Relaxed structures from a DFT study of the aqueous equilibrium [Si(H2SiO4)(OH)3]⁻ ⇌ [SiO(H2SiO4)(OH)2]²⁻ + H⁺; ligand, in any protonation state: silicate

They can include metastable forms and fragments. Learned potentials proposed many of the starting structures.

A dissolved species (4 H, 7 O and 2 Si atoms, charge -2, singlet), relaxed in B3LYP-D4 in a continuum of water:
13
pbc="F F F"
Si -0.172 -1.399 0.897
O -0.027 -0.543 -0.532
Si 0.411 1.024 -0.852
O 0.962 1.722 0.457
O 1.455 1.012 -2.151
O -0.891 1.761 -1.59
O -1.796 -1.302 1.33
O 0.582 -0.424 2.017
O 0.344 -2.881 0.808
H -1.701 1.808 -1.061
H 2.376 0.802 -1.942
H -2.339 -2.041 1.02
H 0.796 0.462 1.599

A dissolved species (6 H, 8 O and 2 Si atoms, charge -2, singlet), relaxed in B3LYP-D4 in a continuum of water:
16
pbc="F F F"
Si 1.217 -0.131 -0.256
O -0.484 -0.332 -0.729
Si -1.803 -0.122 0.221
O -1.759 -1.045 1.511
O -1.857 1.527 0.536
O -3.182 -0.332 -0.705
O 0.929 1.553 -0.087
O 2.944 0.053 0.094
O 1.023 -1.072 1.143
O 1.687 -0.763 -1.762
H -3.561 -1.222 -0.671
H -0.959 1.894 0.411
H 1.727 2.031 0.179
H 0.071 -1.225 1.361
H 3.107 0.149 1.041
H 0.901 -0.964 -2.288

A dissolved species (4 H, 7 O and 2 Si atoms, charge -2, singlet), relaxed in B3LYP-D4 in a continuum of water:
13
pbc="F F F"
Si -1.515 0.47 0.754
O 1.774 -0.245 0.839
Si 1.171 0.035 -0.597
O -0.428 0.444 -0.516
O 1.827 1.302 -1.458
O 1.334 -1.25 -1.655
O -2.476 1.713 0.751
O -0.55 0.291 2.101
O -2.345 -0.992 0.677
H 2.774 1.242 -1.647
H 1.227 -2.126 -1.256
H 0.385 0.069 1.823
H -3.177 -0.956 0.184

A dissolved species (6 H, 8 O and 2 Si atoms, charge -2, singlet), relaxed in B3LYP-D4 in a continuum of water:
16
pbc="F F F"
Si -1.208 -0.338 -0.009
O 0.188 0.694 0.256
Si 1.761 0.64 -0.14
O 2.096 -0.328 -1.349
O 2.143 2.257 -0.403
O 2.671 0.174 1.197
O -2.148 1.067 -0.223
O -1.029 -0.963 1.57
O -2.714 -1.301 -0.254
O -0.496 -1.172 -1.297
H 3.068 2.426 -0.634
H 2.537 0.708 1.993
H -3.065 0.832 -0.423
H -1.744 -1.585 1.765
H -2.52 -2.177 -0.614
H 0.459 -0.934 -1.435

A dissolved species (4 H, 7 O and 2 Si atoms, charge -2, singlet), relaxed in B3LYP-D4 in a continuum of water:
13
pbc="F F F"
Si 0.201 -1.202 -0.487
O 0.513 1.092 1.736
Si -0.176 1.456 0.334
O 0.749 1.94 -0.877
O -1.478 2.506 0.506
O -0.894 -0.026 -0.203
O -0.412 -2.61 -1.052
O 1.198 -0.643 -1.671
O 0.982 -1.462 0.941
H -1.974 2.395 1.329
H -0.833 -3.212 -0.421
H 1.195 0.358 -1.581
H 0.928 -0.59 1.446

A dissolved species (2 H, 6 O and 2 Si atoms, charge -2, singlet), relaxed in B3LYP-D4 in a continuum of water:
10
pbc="F F F"
Si -0.044 1.28 0.106
O 1.206 0.138 0.217
Si 0.13 -1.106 0.641
O -1.119 0.037 0.531
O -0.009 -2.1 -0.692
O 0.351 -1.879 1.981
O -0.271 1.584 -1.519
O 0.017 2.57 0.987
H 0.09 -3.044 -0.503
H -0.352 2.521 -1.748

A dissolved species (4 H, 7 O and 2 Si atoms, charge -2, singlet), relaxed in B3LYP-D4 in a continuum of water:
13
pbc="F F F"
Si -0.828 0.265 -0.307
O 0.477 1.195 0.274
Si 1.636 -0.038 0.263
O 0.484 -1.069 -0.312
O 2.973 0.228 -0.523
O 1.934 -0.452 1.868
O -1.893 1.63 -0.24
O -1.105 0.024 -1.961
O -1.79 -0.653 0.743
H 2.854 -0.328 2.14
H -2.781 1.431 -0.563
H -0.576 -0.717 -2.29
H -1.384 -1.517 0.908

A dissolved species with 12 outer waters (28 H, 19 O and 2 Si atoms, charge -2, singlet), relaxed in B3LYP-D4 in a continuum of water:
49
pbc="F F F"
Si -1.516 -0.033 0.762
O 2.276 -0.468 0.793
Si 1.335 -0.536 -0.494
O -0.186 -0.002 -0.196
O 1.883 0.398 -1.74
O 1.208 -2.066 -1.124
O -2.701 0.871 0.216
O -1.071 0.41 2.286
O -1.996 -1.639 0.828
H 2.864 0.577 -1.774
H 0.754 -2.725 -0.539
H -0.288 -0.063 2.668
H -2.933 -1.771 0.576
O 0.457 0.616 -4.054
H 1.084 0.636 -4.792
H 1.022 0.592 -3.241
O 1.138 -0.971 3.108
H 1.635 -0.81 2.247
H 1.643 -0.501 3.788
O -4.32 2.013 1.937
H -3.679 1.616 1.267
H -4.725 2.77 1.488
O 4.378 3.142 -0.132
H 5.214 3.353 0.311
H 3.799 2.756 0.577
O -6.003 -0.125 2.222
H -6.918 0.16 2.077
H -5.462 0.704 2.157
O 2.696 1.997 1.671
H 3.052 1.913 2.567
H 2.542 1.055 1.357
O -0.21 -3.662 0.568
H -0.616 -4.417 0.117
H -0.94 -3.001 0.682
O -4.642 -1.024 -0.094
H -4.025 -0.247 -0.096
H -5.217 -0.843 0.681
O 4.53 0.869 -1.692
H 4.773 0.186 -1.022
H 4.547 1.715 -1.183
O 4.835 -0.944 0.392
H 3.853 -0.827 0.58
H 4.939 -1.876 0.149
O -0.382 -2.026 -3.462
H -0.162 -1.124 -3.782
H 0.163 -2.111 -2.65
O -2.549 1.903 -2.22
H -3.468 2.051 -2.484
H -2.61 1.511 -1.299
